Relaxed surfaces of CuMg4O5 (I4/mmm)

Miller indices refer to the conventional cell with roughly a = 3.0 Å, c = 21.3 Å. A slab's termination, or an adsorbate's site, needn't be the most stable one. Unless it was free, the lattice is the bulk crystal's, which may come from another functional.

A (001) slab (CuMg4O5, net moment 1 μB), relaxed in r2SCAN with the first 2 atoms held:
10
Lattice="2.9841 0 0 0 2.9841 0 0 0 22.6726" pbc="T T F"
O 0 0 11.323
Mg 1.492 1.492 11.29
O 0 0 7.138
Mg 1.492 1.492 7.228
Cu 0 0 9.235
O 1.492 1.492 9.247
Mg 0 0 13.418
O 1.492 1.492 13.406
O 0 0 15.532
Mg 1.492 1.492 15.487
